Relaxed crystal structures

KLaHg2Se4 (P-3m1), relaxed in r2SCAN+rVV10:
{"group": "P-3m1", "cell": {"a": 4.387, "c": 14.61}, "sites": [["La", "1a", 0, 0, 0], ["K", "1b", 0, 0, 0.5], ["Hg", "2d", "1/3", "2/3", 0.2892], ["Se", "2d", "1/3", "2/3", 0.1082], ["Se", "2d", "1/3", "2/3", 0.645]]}

TlLaCd2Se4 (P-3m1), relaxed in r2SCAN+rVV10:
{"group": "P-3m1", "cell": {"a": 4.351, "c": 14.726}, "sites": [["La", "1a", 0, 0, 0], ["Tl", "1b", 0, 0, 0.5], ["Cd", "2d", "1/3", "2/3", 0.2879], ["Se", "2d", "1/3", "2/3", 0.1092], ["Se", "2d", "1/3", "2/3", 0.6464]]}

TlLaCd2Se4 (R-3m), relaxed in r2SCAN+rVV10:
{"group": "R-3m", "cell": {"a": 4.358, "c": 44.079}, "sites": [["La", "3a", 0, 0, 0], ["Tl", "3b", 0, 0, 0.5], ["Cd", "6c", 0, 0, 0.2374], ["Se", "6c", 0, 0, 0.297], ["Se", "6c", 0, 0, 0.1178]]}

TlLaCd2Se4 (P-3m1), relaxed in r2SCAN:
{"group": "P-3m1", "cell": {"a": 4.377, "c": 14.84}, "sites": [["La", "1a", 0, 0, 0], ["Tl", "1b", 0, 0, 0.5], ["Cd", "2d", "1/3", "2/3", 0.2864], ["Se", "2d", "1/3", "2/3", 0.1082], ["Se", "2d", "1/3", "2/3", 0.6482]]}

NaLaHgSe3 (R3m), relaxed in r2SCAN+rVV10:
{"group": "R3m", "cell": {"a": 4.346, "c": 31.387}, "sites": [["La", "3a", 0, 0, 0], ["Na", "3a", 0, 0, 0.225], ["Hg", "3a", 0, 0, 0.4686], ["Se", "3a", 0, 0, 0.3841], ["Se", "3a", 0, 0, 0.8339], ["Se", "3a", 0, 0, 0.6132]]}

RbLaCd3Se5 (P3m1), relaxed in r2SCAN+rVV10:
{"group": "P3m1", "cell": {"a": 4.364, "c": 18.474}, "sites": [["La", "1a", 0, 0, 0], ["Rb", "1b", "1/3", "2/3", 0.7838], ["Cd", "1b", "1/3", "2/3", 0.2291], ["Cd", "1a", 0, 0, 0.4175], ["Cd", "1c", "2/3", "1/3", 0.6049], ["Se", "1b", "1/3", "2/3", 0.0861], ["Se", "1a", 0, 0, 0.2741], ["Se", "1c", "2/3", "1/3", 0.4622], ["Se", "1a", 0, 0, 0.6569], ["Se", "1c", "2/3", "1/3", 0.9102]]}

KLaHgSe3 (R3m), relaxed in r2SCAN+rVV10:
{"group": "R3m", "cell": {"a": 4.396, "c": 33.215}, "sites": [["La", "3a", 0, 0, 0], ["K", "3a", 0, 0, 0.2196], ["Hg", "3a", 0, 0, 0.4603], ["Se", "3a", 0, 0, 0.3805], ["Se", "3a", 0, 0, 0.8221], ["Se", "3a", 0, 0, 0.617]]}

LaCd3InSe5 (P3m1), relaxed in r2SCAN:
{"group": "P3m1", "cell": {"a": 4.376, "c": 18.187}, "sites": [["La", "1a", 0, 0, 0], ["In", "1b", "1/3", "2/3", 0.5967], ["Cd", "1b", "1/3", "2/3", 0.234], ["Cd", "1a", 0, 0, 0.4265], ["Cd", "1c", "2/3", "1/3", 0.7665], ["Se", "1b", "1/3", "2/3", 0.0881], ["Se", "1a", 0, 0, 0.2807], ["Se", "1c", "2/3", "1/3", 0.4806], ["Se", "1a", 0, 0, 0.7123], ["Se", "1c", "2/3", "1/3", 0.9118]]}

TlLaCd3Se5 (P3m1), relaxed in r2SCAN+rVV10:
{"group": "P3m1", "cell": {"a": 4.349, "c": 18.214}, "sites": [["La", "1a", 0, 0, 0], ["Tl", "1b", "1/3", "2/3", 0.596], ["Cd", "1b", "1/3", "2/3", 0.2331], ["Cd", "1a", 0, 0, 0.4242], ["Cd", "1c", "2/3", "1/3", 0.7675], ["Se", "1b", "1/3", "2/3", 0.0882], ["Se", "1a", 0, 0, 0.2794], ["Se", "1c", "2/3", "1/3", 0.4774], ["Se", "1a", 0, 0, 0.7142], ["Se", "1c", "2/3", "1/3", 0.9118]]}

TlLaCd3Se5 (P3m1), relaxed in r2SCAN+rVV10:
{"group": "P3m1", "cell": {"a": 4.346, "c": 36.355}, "sites": [["La", "1a", 0, 0, 0], ["La", "1c", "2/3", "1/3", 0.7888], ["Tl", "1a", 0, 0, 0.6839], ["Tl", "1b", "1/3", "2/3", 0.8946], ["Cd", "1b", "1/3", "2/3", 0.1168], ["Cd", "1a", 0, 0, 0.2128], ["Cd", "1c", "2/3", "1/3", 0.3089], ["Cd", "1a", 0, 0, 0.4051], ["Cd", "1c", "2/3", "1/3", 0.5014], ["Cd", "1b", "1/3", "2/3", 0.5972], ["Se", "1b", "1/3", "2/3", 0.044], ["Se", "1a", 0, 0, 0.1399], ["Se", "1c", "2/3", "1/3", 0.236], ["Se", "1a", 0, 0, 0.3322], ["Se", "1c", "2/3", "1/3", 0.4285], ["Se", "1b", "1/3", "2/3", 0.5245], ["Se", "1c", "2/3", "1/3", 0.6237], ["Se", "1b", "1/3", "2/3", 0.743], ["Se", "1a", 0, 0, 0.8341], ["Se", "1c", "2/3", "1/3", 0.9541]]}

TlLaCd3Se5 (R3m), relaxed in r2SCAN+rVV10:
{"group": "R3m", "cell": {"a": 4.344, "c": 54.595}, "sites": [["La", "3a", 0, 0, 0], ["Tl", "3a", 0, 0, 0.5968], ["Cd", "3a", 0, 0, 0.7445], ["Cd", "3a", 0, 0, 0.4752], ["Cd", "3a", 0, 0, 0.2057], ["Se", "3a", 0, 0, 0.6959], ["Se", "3a", 0, 0, 0.4265], ["Se", "3a", 0, 0, 0.1572], ["Se", "3a", 0, 0, 0.8899], ["Se", "3a", 0, 0, 0.3027]]}
